Relaxed structures: Cmcm ZrSi2(010) on P43212 SiO2(101)

6 cells of ZrSi2(010) on 1 of SiO2(101), with [001] along [010]; the film is strained by +3.4% and +2.6% in the plane and −2.0% along its normal. The learned potential PET-MAD placed the film on the substrate, for up to three pairs of terminations. DFT then relaxed up to 6 Å on each side of the interface, with the rest of the substrate held and the rest of the film rigid, and the same atoms of each slab alone.

The interface (96 O, 96 Si and 24 Zr atoms), relaxed in r2SCAN+rVV10:
216
Lattice="7.5179 0 0 0 11.4189 0 0 0 50.4" pbc="T T F"
O 4.803 4.947 7.33
O 7.365 4.932 7.863
O 0.718 2.554 8.203
Si 3.977 3.881 8.287
O 2.491 4.572 8.322
Si 5.936 5.518 8.307
O 2.806 8.743 8.312
O 4.08 2.351 8.351
Si 1.002 4.132 8.626
O 6.125 7.071 8.615
O 6.759 0.431 8.826
Si 0.654 1.101 8.771
O 1.96 0.378 9.167
O 5.065 4.58 9.649
Si 2.395 8.376 9.765
O 6.465 9.445 9.791
Si 6.85 7.88 9.865
O 4.428 11.129 9.912
O 0.909 7.635 9.951
Si 6.003 10.952 10.012
O 0.718 4.331 10.17
Si 2.891 11.152 10.39
O 3.453 7.432 10.625
O 2.283 9.732 10.758
O 6.135 7.187 11.141
Si 4.95 4.213 11.337
O 6.557 0.234 11.371
O 2.697 0.737 11.627
O 3.927 3.03 11.686
Si 0.459 4.167 11.735
Si 4.599 7.084 11.676
O 6.407 3.813 11.864
O 4.383 5.519 12.066
O 1.307 2.899 12.226
Si 2.738 2.153 12.384
O 0.865 5.542 12.43
O 4.639 7.941 13.012
Si 6.617 11.34 12.973
O 0.436 10.481 13.224
O 5.306 10.478 13.335
O 0.942 7.956 13.601
Si 0.9 6.368 13.817
O 2.869 9.746 13.784
O 6.638 1.254 13.867
Si 4.401 9.269 13.885
O 2.817 1.837 13.96
Si 1.319 9.447 14.073
O 2.212 5.895 14.623
O 7.082 6.005 14.635
O 6.494 3.496 15.143
Si 6.876 1.942 15.299
O 4.649 5.352 15.288
O 4.783 8.908 15.403
Si 2.44 2.106 15.5
Si 6.199 5.026 15.547
O 1.024 9.643 15.644
Si 3.117 5.19 15.748
O 0.89 1.78 15.759
O 2.735 3.636 15.904
O 3.323 1.127 16.412
O 5.971 1.237 16.425
Si 5.078 9.104 16.974
O 6.575 5.295 17.087
Si 4.659 0.764 17.23
O 2.878 5.878 17.181
Si 0.642 9.282 17.163
O 6.628 8.805 17.263
O 4.701 10.595 17.446
O 1.547 8.072 17.712
O 4.195 8.07 17.823
O 0.88 10.61 18.036
Si 2.858 7.211 18.074
Si 6.617 4.87 18.632
O 4.639 1.471 18.67
O 0.436 4.011 18.883
O 5.306 4.009 18.994
O 0.942 1.486 19.26
O 2.869 3.277 19.443
Si 4.401 2.8 19.543
O 6.638 6.204 19.525
Si 0.9 11.318 19.476
O 2.817 6.786 19.619
Si 1.319 2.977 19.732
O 2.212 10.845 20.281
O 7.082 10.955 20.294
O 6.494 8.445 20.802
O 4.649 10.302 20.947
Si 6.876 6.892 20.958
O 4.783 2.438 21.062
Si 2.44 7.055 21.159
Si 6.199 9.976 21.205
O 1.024 3.174 21.303
O 0.89 6.729 21.418
Si 3.117 10.139 21.407
O 2.735 8.586 21.563
O 3.323 6.076 22.071
O 5.971 6.186 22.083
Si 5.078 2.635 22.633
O 6.575 10.245 22.746
Si 0.642 2.812 22.821
O 2.878 10.827 22.839
O 6.628 2.335 22.921
Si 4.659 5.713 22.889
O 4.701 4.125 23.104
O 1.547 1.603 23.371
O 4.195 1.601 23.482
Si 2.858 0.742 23.733
O 0.88 4.141 23.694
O 4.937 8.954 24.053
Si 6.422 9.605 24.206
O 0.108 8.516 24.322
O 4.565 6.369 24.357
Si 4.245 7.825 24.962
O 2.654 8.065 25.079
O 2.705 0.272 25.25
O 0.839 6.132 25.211
Si 0.884 4.521 25.272
Si 1.091 7.712 25.313
O 6.456 10.632 25.461
O 2.232 3.944 25.982
O 7.106 3.899 26.015
O 5.098 7.973 26.337
O 4.654 3.268 26.724
Si 2.397 0.223 26.82
O 0.677 8.199 26.808
O 6.49 1.452 26.862
Si 6.82 11.294 26.904
Si 6.225 3.041 27.082
Si 3.104 3.214 27.13
O 0.898 11.133 27.16
O 2.576 1.72 27.423
O 3.486 10.632 27.428
O 3.985 6.127 27.72
Si 4.937 7.415 27.825
O 1.317 5.898 27.919
Si 0.516 7.291 28.117
O 6.013 10.597 28.179
O 6.42 7.092 28.47
O 6.561 3.511 28.587
O 2.899 3.986 28.588
Si 2.751 5.671 28.739
O 4.245 8.558 28.754
Si 4.408 10.287 28.756
O 1.045 7.97 29.463
Zr 6.75 3.726 30.568
Zr 2.918 7.594 30.765
Zr 3.011 3.745 30.871
Zr 6.862 7.617 30.889
Zr 6.73 11.294 30.863
Zr 3.055 11.348 30.96
Si 1.112 1.83 31.226
Si 4.907 5.677 31.334
Si 4.899 1.864 31.357
Si 1.111 5.58 31.498
Si 4.915 9.421 31.551
Si 1.147 9.588 31.574
Si 3.003 1.859 32.949
Si 6.788 1.859 32.893
Si 3.048 5.656 32.961
Si 6.746 5.656 33.002
Si 3.023 9.49 33.095
Si 6.78 9.503 33.094
Zr 4.913 3.741 33.766
Zr 1.122 3.758 33.768
Zr 1.159 7.579 33.773
Zr 4.891 7.575 33.776
Zr 1.139 11.387 33.804
Zr 4.91 11.4 33.786
Si 1.137 1.865 35.89
Si 4.896 1.865 35.89
Si 3.017 3.768 35.892
Si 6.776 3.768 35.892
Si 1.137 5.671 35.89
Si 4.896 5.671 35.89
Si 3.017 7.574 35.892
Si 6.776 7.574 35.892
Si 1.137 9.477 35.89
Si 4.896 9.477 35.89
Si 3.017 11.381 35.892
Si 6.776 11.381 35.892
Zr 3.017 1.864 37.998
Zr 6.776 1.864 37.998
Zr 3.017 5.67 37.998
Zr 6.776 5.67 37.998
Zr 3.017 9.477 37.998
Zr 6.776 9.477 37.998
Si 1.138 3.767 38.757
Si 4.897 3.767 38.757
Si 1.138 7.573 38.757
Si 4.897 7.573 38.757
Si 1.138 11.38 38.757
Si 4.897 11.38 38.757
Si 3.012 3.766 40.304
Si 6.771 3.766 40.304
Si 3.012 7.572 40.304
Si 6.771 7.572 40.304
Si 3.012 11.378 40.304
Si 6.771 11.378 40.304
Zr 1.131 1.86 40.995
Zr 4.89 1.86 40.995
Zr 1.131 5.666 40.995
Zr 4.89 5.666 40.995
Zr 1.131 9.472 40.995
Zr 4.89 9.472 40.995
Si 3.008 1.861 43.131
Si 6.767 1.861 43.131
Si 1.138 3.767 43.128
Si 4.897 3.767 43.128
Si 3.008 5.667 43.131
Si 6.767 5.667 43.131
Si 1.138 7.574 43.128
Si 4.897 7.574 43.128
Si 3.008 9.473 43.131
Si 6.767 9.473 43.131
Si 1.138 11.38 43.128
Si 4.897 11.38 43.128

The strained slab of Cmcm ZrSi2(010) alone (48 Si and 24 Zr atoms), relaxed in r2SCAN+rVV10:
72
Lattice="7.5179 0 0 0 11.4189 0 0 0 25.6" pbc="T T F"
Zr 2.957 3.74 6.698
Zr 6.717 3.74 6.698
Zr 2.957 7.546 6.698
Zr 6.717 7.546 6.698
Zr 2.957 11.353 6.697
Zr 6.717 11.353 6.697
Si 1.078 1.837 6.957
Si 4.837 1.837 6.976
Si 1.078 5.643 6.978
Si 4.837 5.644 6.964
Si 1.078 9.45 6.966
Si 4.837 9.449 6.972
Si 2.955 1.837 8.696
Si 6.719 1.837 8.696
Si 2.96 5.643 8.697
Si 6.715 5.643 8.697
Si 2.957 9.45 8.696
Si 6.718 9.45 8.696
Zr 1.079 3.741 9.529
Zr 4.838 3.739 9.529
Zr 1.079 7.546 9.529
Zr 4.838 7.547 9.529
Zr 1.079 11.352 9.53
Zr 4.838 11.353 9.529
Si 1.078 1.838 11.639
Si 4.837 1.838 11.639
Si 2.958 3.741 11.64
Si 6.717 3.741 11.64
Si 1.078 5.644 11.639
Si 4.837 5.644 11.639
Si 2.958 7.548 11.64
Si 6.717 7.548 11.64
Si 1.078 9.45 11.639
Si 4.837 9.45 11.639
Si 2.958 11.354 11.64
Si 6.717 11.354 11.64
Zr 2.958 1.837 13.747
Zr 6.717 1.837 13.747
Zr 2.958 5.644 13.747
Zr 6.717 5.644 13.747
Zr 2.958 9.45 13.747
Zr 6.717 9.45 13.747
Si 1.079 3.74 14.505
Si 4.838 3.74 14.505
Si 1.079 7.547 14.505
Si 4.838 7.547 14.505
Si 1.079 11.353 14.505
Si 4.838 11.353 14.505
Si 2.953 3.739 16.053
Si 6.712 3.739 16.053
Si 2.953 7.545 16.053
Si 6.712 7.545 16.053
Si 2.953 11.351 16.053
Si 6.712 11.351 16.053
Zr 1.072 1.833 16.744
Zr 4.831 1.833 16.744
Zr 1.072 5.639 16.744
Zr 4.831 5.639 16.744
Zr 1.072 9.446 16.744
Zr 4.831 9.446 16.744
Si 2.949 1.834 18.879
Si 6.708 1.834 18.879
Si 1.079 3.741 18.877
Si 4.838 3.741 18.877
Si 2.949 5.64 18.879
Si 6.708 5.64 18.879
Si 1.079 7.547 18.877
Si 4.838 7.547 18.877
Si 2.949 9.447 18.879
Si 6.708 9.447 18.879
Si 1.079 11.353 18.877
Si 4.838 11.353 18.877

The interface (96 O, 96 Si and 24 Zr atoms), relaxed in r2SCAN+rVV10:
216
Lattice="7.5179 0 0 0 11.4189 0 0 0 50.4" pbc="T T F"
O 4.803 4.947 7.179
O 7.365 4.932 7.712
O 0.718 2.554 8.053
Si 3.977 3.881 8.136
O 4.08 2.351 8.2
O 2.491 4.572 8.171
Si 5.936 5.518 8.157
O 2.806 8.743 8.161
Si 1.002 4.132 8.475
O 6.125 7.071 8.464
Si 0.654 1.101 8.62
O 6.759 0.431 8.675
O 1.96 0.378 9.017
O 5.065 4.58 9.498
Si 2.395 8.376 9.615
O 6.465 9.445 9.64
Si 6.85 7.88 9.714
O 0.909 7.635 9.8
O 4.428 11.129 9.761
Si 6.003 10.952 9.862
O 0.718 4.331 10.019
Si 2.891 11.152 10.239
O 3.453 7.432 10.475
O 2.283 9.732 10.607
O 6.135 7.187 10.99
O 6.557 0.234 11.22
Si 4.95 4.213 11.186
O 2.697 0.737 11.477
O 3.927 3.03 11.536
Si 4.599 7.084 11.526
Si 0.459 4.167 11.585
O 6.407 3.813 11.714
O 4.383 5.519 11.915
O 1.307 2.899 12.076
Si 2.738 2.153 12.233
O 0.865 5.542 12.28
Si 6.617 11.34 12.823
O 4.639 7.941 12.861
O 0.436 10.481 13.074
O 5.306 10.478 13.184
O 0.942 7.956 13.451
O 2.869 9.746 13.634
O 6.638 1.254 13.716
Si 0.9 6.368 13.667
Si 4.401 9.269 13.734
O 2.817 1.837 13.809
Si 1.319 9.447 13.922
O 2.212 5.895 14.472
O 7.082 6.005 14.484
O 6.494 3.496 14.992
Si 6.876 1.942 15.149
O 4.649 5.352 15.138
Si 2.44 2.106 15.35
O 4.783 8.908 15.253
Si 6.199 5.026 15.396
O 1.024 9.643 15.493
O 0.89 1.78 15.608
Si 3.117 5.19 15.597
O 2.735 3.636 15.754
O 3.323 1.127 16.262
O 5.971 1.237 16.274
Si 5.078 9.104 16.824
O 6.575 5.295 16.937
O 2.878 5.878 17.03
Si 0.642 9.282 17.012
Si 4.659 0.764 17.079
O 6.628 8.805 17.112
O 4.701 10.595 17.295
O 1.547 8.072 17.561
O 4.195 8.07 17.672
Si 2.858 7.211 17.923
O 0.88 10.61 17.885
O 4.639 1.471 18.52
Si 6.617 4.87 18.481
O 0.436 4.011 18.732
O 5.306 4.009 18.843
O 0.942 1.486 19.11
O 2.869 3.277 19.292
Si 0.9 11.318 19.325
Si 4.401 2.8 19.393
O 6.638 6.204 19.375
O 2.817 6.786 19.468
Si 1.319 2.977 19.581
O 2.212 10.845 20.131
O 7.082 10.955 20.143
O 6.494 8.445 20.651
Si 6.876 6.892 20.807
O 4.649 10.302 20.797
O 4.783 2.438 20.911
Si 2.44 7.055 21.009
Si 6.199 9.976 21.055
O 1.024 3.174 21.152
O 0.89 6.729 21.267
Si 3.117 10.139 21.256
O 2.735 8.586 21.412
O 3.323 6.076 21.92
O 5.971 6.186 21.933
Si 5.078 2.635 22.482
O 6.575 10.245 22.595
Si 0.642 2.812 22.671
Si 4.659 5.713 22.738
O 2.878 10.827 22.689
O 6.628 2.335 22.771
O 4.701 4.125 22.954
O 1.547 1.603 23.22
O 4.195 1.601 23.331
O 0.88 4.141 23.544
Si 2.858 0.742 23.582
Si 6.75 9.704 24.105
O 4.693 6.502 24.163
O 0.299 8.483 24.197
O 5.321 9.101 24.591
O 2.835 8.28 24.704
Si 1.288 4.555 25.023
Si 4.366 7.859 24.988
O 7.282 10.98 24.959
O 2.937 0.322 25.14
O 2.756 3.86 25.111
O 1.302 6.157 25.069
Si 1.377 7.761 25.162
O 0.271 3.971 26.144
O 5.159 3.661 26.267
Si 7.324 0.112 26.486
Si 3.566 3.582 26.472
O 6.703 1.604 26.626
O 4.492 7.563 26.576
Si 2.817 0.594 26.726
O 1.112 8.164 26.701
Si 6.583 3.201 26.905
O 1.3 0.172 27.109
O 3.107 2.155 27.081
O 6.387 10.456 27.258
O 3.024 4.814 27.36
O 3.874 11.171 27.604
O 6.578 7.235 28.116
Si 5.013 7.598 28.091
Si 0.601 7.782 28.185
Si 5.213 10.633 28.375
O 6.59 3.575 28.476
O 1.438 6.45 28.746
Si 2.784 5.492 28.793
O 4.753 9.063 28.8
O 4.155 6.473 28.944
O 0.773 9.03 29.141
Si 6.432 3.84 30.141
Si 6.237 0.126 30.306
Si 2.648 3.88 30.467
Si 2.627 0.095 31.017
Zr 0.72 9.592 31.129
Zr 0.723 1.988 31.222
Zr 4.511 2.019 31.276
Zr 0.791 5.742 31.278
Zr 4.533 5.747 31.272
Si 6.411 7.623 31.255
Si 2.653 7.688 31.319
Zr 4.537 9.584 31.316
Si 0.754 0.095 33.342
Si 0.745 3.889 33.339
Si 4.512 0.08 33.365
Si 2.609 1.997 33.384
Si 6.384 2.017 33.37
Si 4.544 3.891 33.35
Si 2.643 5.754 33.408
Si 6.401 5.758 33.391
Si 0.752 7.709 33.407
Si 4.523 7.687 33.414
Si 2.62 9.642 33.408
Si 6.396 9.636 33.387
Zr 2.632 0.088 35.529
Zr 6.391 0.088 35.529
Zr 2.632 3.894 35.529
Zr 6.391 3.894 35.529
Zr 2.632 7.7 35.529
Zr 6.391 7.7 35.529
Si 0.753 1.99 36.288
Si 4.512 1.99 36.288
Si 0.753 5.797 36.288
Si 4.512 5.797 36.288
Si 0.753 9.603 36.288
Si 4.512 9.603 36.288
Si 2.633 1.99 37.812
Si 6.392 1.99 37.812
Si 2.633 5.797 37.812
Si 6.392 5.797 37.812
Si 2.633 9.603 37.812
Si 6.392 9.603 37.812
Zr 0.752 0.088 38.572
Zr 4.511 0.088 38.572
Zr 0.752 3.894 38.572
Zr 4.511 3.894 38.572
Zr 0.752 7.7 38.572
Zr 4.511 7.7 38.572
Si 2.633 0.089 40.717
Si 6.392 0.089 40.717
Si 0.751 1.992 40.71
Si 4.511 1.992 40.71
Si 2.633 3.895 40.717
Si 6.392 3.895 40.717
Si 0.751 5.798 40.71
Si 4.511 5.798 40.71
Si 2.633 7.702 40.717
Si 6.392 7.702 40.717
Si 0.751 9.605 40.71
Si 4.511 9.605 40.71
Zr 2.628 1.989 42.809
Zr 6.387 1.989 42.809
Zr 2.628 5.795 42.809
Zr 6.387 5.795 42.809
Zr 2.628 9.601 42.809
Zr 6.387 9.601 42.809
Si 0.749 0.085 43.248
Si 4.508 0.085 43.248
Si 0.749 3.891 43.248
Si 4.508 3.891 43.248
Si 0.749 7.697 43.248
Si 4.508 7.697 43.248

The strained slab of Cmcm ZrSi2(010) alone (48 Si and 24 Zr atoms), relaxed in r2SCAN+rVV10:
72
Lattice="7.5179 0 0 0 11.4189 0 0 0 25.6" pbc="T T F"
Si 2.636 0.085 6.631
Si 6.395 0.085 6.631
Si 2.636 3.891 6.631
Si 6.395 3.891 6.631
Si 2.636 7.697 6.631
Si 6.395 7.697 6.631
Zr 0.757 1.988 7.044
Zr 4.516 1.988 7.044
Zr 0.757 5.794 7.044
Zr 4.516 5.794 7.044
Zr 0.757 9.6 7.044
Zr 4.516 9.6 7.044
Si 0.756 0.085 9.145
Si 4.515 0.085 9.145
Si 0.756 3.891 9.145
Si 4.515 3.891 9.145
Si 0.756 7.697 9.145
Si 4.515 7.697 9.145
Si 2.636 1.988 9.166
Si 6.395 1.988 9.166
Si 2.636 5.794 9.166
Si 6.395 5.794 9.166
Si 2.636 9.601 9.166
Si 6.395 9.601 9.166
Zr 2.636 0.085 11.279
Zr 6.395 0.085 11.279
Zr 2.636 3.891 11.279
Zr 6.395 3.891 11.279
Zr 2.636 7.698 11.279
Zr 6.395 7.698 11.279
Si 0.758 1.988 12.037
Si 4.517 1.988 12.037
Si 0.758 5.794 12.037
Si 4.517 5.794 12.037
Si 0.758 9.601 12.037
Si 4.517 9.601 12.037
Si 2.637 1.988 13.562
Si 6.396 1.988 13.562
Si 2.637 5.794 13.562
Si 6.396 5.794 13.562
Si 2.637 9.6 13.562
Si 6.396 9.6 13.562
Zr 0.757 0.085 14.322
Zr 4.516 0.085 14.322
Zr 0.757 3.891 14.322
Zr 4.516 3.891 14.322
Zr 0.757 7.698 14.322
Zr 4.516 7.698 14.322
Si 2.638 0.087 16.466
Si 6.397 0.087 16.466
Si 0.756 1.99 16.459
Si 4.515 1.99 16.459
Si 2.638 3.893 16.466
Si 6.397 3.893 16.466
Si 0.756 5.796 16.459
Si 4.515 5.796 16.459
Si 2.638 7.699 16.466
Si 6.397 7.699 16.466
Si 0.756 9.602 16.459
Si 4.515 9.602 16.459
Zr 2.633 1.986 18.559
Zr 6.392 1.986 18.559
Zr 2.633 5.793 18.559
Zr 6.392 5.793 18.559
Zr 2.633 9.599 18.559
Zr 6.392 9.599 18.559
Si 0.753 0.082 18.997
Si 4.512 0.082 18.997
Si 0.753 3.889 18.997
Si 4.512 3.889 18.997
Si 0.753 7.695 18.997
Si 4.512 7.695 18.997

The interface (96 O, 96 Si and 24 Zr atoms), relaxed in r2SCAN+rVV10:
216
Lattice="7.5179 0 0 0 11.4189 0 0 0 50.4" pbc="T T F"
O 4.803 4.947 7.291
O 7.365 4.932 7.824
O 0.718 2.554 8.164
Si 3.977 3.881 8.248
O 4.08 2.351 8.312
O 2.491 4.572 8.283
Si 5.936 5.518 8.269
O 2.806 8.743 8.273
Si 1.002 4.132 8.587
O 6.125 7.071 8.576
Si 0.654 1.101 8.732
O 6.759 0.431 8.787
O 1.96 0.378 9.128
O 5.065 4.58 9.61
Si 2.395 8.376 9.726
Si 6.85 7.88 9.826
O 6.465 9.445 9.752
O 0.909 7.635 9.912
O 4.428 11.129 9.873
Si 6.003 10.952 9.973
O 0.718 4.331 10.131
Si 2.891 11.152 10.351
O 3.453 7.432 10.587
O 2.283 9.732 10.719
O 6.135 7.187 11.102
O 6.557 0.234 11.332
Si 4.95 4.213 11.298
O 2.697 0.737 11.589
O 3.927 3.03 11.648
Si 4.599 7.084 11.637
Si 0.459 4.167 11.696
O 6.407 3.813 11.826
O 4.383 5.519 12.027
O 1.307 2.899 12.188
Si 2.738 2.153 12.345
O 0.865 5.542 12.392
Si 6.617 11.34 12.935
O 4.639 7.941 12.973
O 0.436 10.481 13.186
O 5.306 10.478 13.296
O 0.942 7.956 13.563
O 2.869 9.746 13.746
O 6.638 1.254 13.828
Si 0.9 6.368 13.778
Si 4.401 9.269 13.846
O 2.817 1.837 13.921
Si 1.319 9.447 14.034
O 2.212 5.895 14.584
O 7.082 6.005 14.596
O 6.494 3.496 15.104
O 4.649 5.352 15.25
Si 6.876 1.942 15.26
O 4.783 8.908 15.364
Si 2.44 2.106 15.462
Si 6.199 5.026 15.508
O 1.024 9.643 15.605
O 0.89 1.78 15.72
Si 3.117 5.19 15.709
O 2.735 3.636 15.865
O 3.323 1.127 16.373
O 5.971 1.237 16.386
Si 5.078 9.104 16.935
O 6.575 5.295 17.048
O 2.878 5.878 17.142
Si 0.642 9.282 17.124
Si 4.659 0.764 17.191
O 6.628 8.805 17.224
O 4.701 10.595 17.407
O 1.547 8.072 17.673
O 4.195 8.07 17.784
Si 2.858 7.211 18.035
O 0.88 10.61 17.997
O 4.639 1.471 18.632
Si 6.617 4.87 18.593
O 0.436 4.011 18.844
O 5.306 4.009 18.955
O 0.942 1.486 19.221
O 2.869 3.277 19.404
Si 0.9 11.318 19.437
Si 4.401 2.8 19.504
O 6.638 6.204 19.486
O 2.817 6.786 19.58
Si 1.319 2.977 19.693
O 2.212 10.845 20.242
O 7.082 10.955 20.255
O 6.494 8.445 20.763
Si 6.876 6.892 20.919
O 4.649 10.302 20.908
O 4.783 2.438 21.023
Si 2.44 7.055 21.12
Si 6.199 9.976 21.167
O 1.024 3.174 21.264
O 0.89 6.729 21.379
Si 3.117 10.139 21.368
O 2.735 8.586 21.524
O 3.323 6.076 22.032
O 5.971 6.186 22.044
Si 5.078 2.635 22.594
O 6.575 10.245 22.707
Si 0.642 2.812 22.783
Si 4.659 5.713 22.85
O 2.878 10.827 22.8
O 6.628 2.335 22.883
O 4.701 4.125 23.066
O 1.547 1.603 23.332
O 4.195 1.601 23.443
Si 2.858 0.742 23.694
O 0.88 4.141 23.655
Si 6.552 9.523 24.131
O 0.223 8.422 24.177
O 5.08 8.871 24.191
O 4.598 6.32 24.338
Si 4.313 7.742 25.033
O 2.749 8.099 24.992
O 2.718 0.243 25.208
Si 1.089 4.565 25.21
O 1.001 6.169 25.282
Si 1.203 7.765 25.281
O 6.717 10.557 25.339
O 2.542 4.001 25.697
O 6.356 1.558 26.127
O 7.437 3.969 26.165
O 4.952 7.704 26.506
Si 6.823 0.088 26.617
O 0.807 8.471 26.693
Si 2.411 0.403 26.772
Si 6.423 2.967 26.915
O 4.927 3.586 26.904
Si 3.316 3.41 27.002
O 0.845 0.184 27.122
O 2.912 1.865 27.241
O 3.266 10.693 27.533
O 5.866 11.035 27.847
O 1.713 6.536 28.093
Si 5.168 7.562 28.091
Si 0.768 7.837 28.178
O 2.791 4.206 28.296
O 7.012 2.637 28.41
O 6.745 7.373 28.433
O 4.292 6.307 28.612
Si 4.488 10.513 28.586
O 4.679 8.916 28.819
Si 2.796 5.687 28.954
O 1.389 8.851 29.284
Si 7.327 1.817 29.798
Si 3.728 11.366 30.704
Si 2.03 9.064 30.821
Si 1.911 1.587 30.861
Si 7.262 11.084 30.965
Si 3.746 3.382 31.119
Si 1.903 5.391 31.12
Si 5.452 1.646 31.194
Si 7.206 6.482 31.229
Si 5.166 5.289 31.337
Si 3.488 7.248 31.384
Si 6.966 8.829 31.608
Zr 1.693 10.986 32.965
Zr 1.783 3.369 33.14
Zr 5.47 11.029 33.129
Zr 1.595 7.144 33.296
Zr 5.422 7.157 33.35
Zr 5.384 3.35 33.368
Si 3.545 1.425 33.949
Si 7.347 1.48 33.883
Si 7.313 5.176 33.902
Si 3.545 9.099 33.876
Si 3.537 5.276 33.971
Si 7.313 9.13 34.018
Si 1.676 1.453 35.484
Si 5.434 1.453 35.484
Si 1.676 5.259 35.484
Si 5.434 5.259 35.484
Si 1.676 9.065 35.484
Si 5.434 9.065 35.484
Zr 3.554 3.357 36.244
Zr 7.313 3.357 36.244
Zr 3.554 7.163 36.244
Zr 7.313 7.163 36.244
Zr 3.554 10.969 36.244
Zr 7.313 10.969 36.244
Si 3.554 1.454 38.351
Si 7.313 1.454 38.351
Si 1.675 3.357 38.352
Si 5.434 3.357 38.352
Si 3.554 5.26 38.351
Si 7.313 5.26 38.351
Si 1.675 7.163 38.352
Si 5.434 7.163 38.352
Si 3.554 9.066 38.351
Si 7.313 9.066 38.351
Si 1.675 10.97 38.352
Si 5.434 10.97 38.352
Zr 1.673 1.451 40.437
Zr 5.432 1.451 40.437
Zr 1.673 5.257 40.437
Zr 5.432 5.257 40.437
Zr 1.673 9.064 40.437
Zr 5.432 9.064 40.437
Si 3.554 3.356 41.289
Si 7.313 3.356 41.289
Si 3.554 7.162 41.289
Si 7.313 7.162 41.289
Si 3.554 10.968 41.289
Si 7.313 10.968 41.289
Si 1.672 3.354 42.981
Si 5.431 3.354 42.981
Si 1.672 7.161 42.981
Si 5.431 7.161 42.981
Si 1.672 10.967 42.981
Si 5.431 10.967 42.981
Zr 3.55 1.452 43.269
Zr 7.309 1.452 43.269
Zr 3.55 5.259 43.269
Zr 7.309 5.259 43.269
Zr 3.55 9.065 43.269
Zr 7.309 9.065 43.269

The strained slab of Cmcm ZrSi2(010) alone (48 Si and 24 Zr atoms), relaxed in r2SCAN+rVV10:
72
Lattice="7.5179 0 0 0 11.4189 0 0 0 25.92" pbc="T T F"
Si 4.998 3.228 5.992
Si 0.498 8.938 6.5
Si 2.774 8.938 6.557
Si 2.796 3.227 6.825
Si 5.426 1.123 7.079
Si 1.7 1.159 7.118
Si 1.7 5.296 7.119
Si 5.426 5.335 7.08
Si 7.333 6.729 7.081
Si 7.332 11.146 7.082
Si 3.547 6.796 7.163
Si 3.547 11.079 7.164
Zr 5.296 3.228 9.117
Zr 1.639 3.228 9.28
Zr 1.633 7.029 9.258
Zr 5.407 6.974 9.322
Zr 1.633 10.847 9.258
Zr 5.407 10.902 9.322
Si 7.251 1.391 9.897
Si 7.251 5.066 9.897
Si 3.534 8.938 9.915
Si 7.251 8.938 9.897
Si 3.491 1.334 9.953
Si 3.491 5.123 9.953
Si 1.613 1.325 11.493
Si 5.372 1.325 11.493
Si 1.613 5.131 11.493
Si 5.372 5.131 11.493
Si 1.613 8.938 11.493
Si 5.372 8.938 11.493
Zr 3.492 3.229 12.253
Zr 7.251 3.229 12.253
Zr 3.492 7.035 12.253
Zr 7.251 7.035 12.253
Zr 3.492 10.841 12.253
Zr 7.251 10.841 12.253
Si 3.491 1.326 14.36
Si 7.25 1.326 14.36
Si 1.612 3.229 14.361
Si 5.371 3.229 14.361
Si 3.491 5.132 14.36
Si 7.25 5.132 14.36
Si 1.612 7.036 14.361
Si 5.371 7.036 14.361
Si 3.491 8.939 14.36
Si 7.25 8.939 14.36
Si 1.612 10.842 14.361
Si 5.371 10.842 14.361
Zr 1.611 1.323 16.445
Zr 5.37 1.323 16.445
Zr 1.611 5.129 16.445
Zr 5.37 5.129 16.445
Zr 1.611 8.936 16.445
Zr 5.37 8.936 16.445
Si 3.491 3.228 17.298
Si 7.25 3.228 17.298
Si 3.491 7.034 17.298
Si 7.25 7.034 17.298
Si 3.491 10.84 17.298
Si 7.25 10.84 17.298
Si 1.609 3.227 18.99
Si 5.368 3.227 18.99
Si 1.609 7.033 18.99
Si 5.368 7.033 18.99
Si 1.609 10.839 18.99
Si 5.368 10.839 18.99
Zr 3.488 1.325 19.277
Zr 7.247 1.325 19.277
Zr 3.488 5.131 19.277
Zr 7.247 5.131 19.277
Zr 3.488 8.937 19.277
Zr 7.247 8.937 19.277
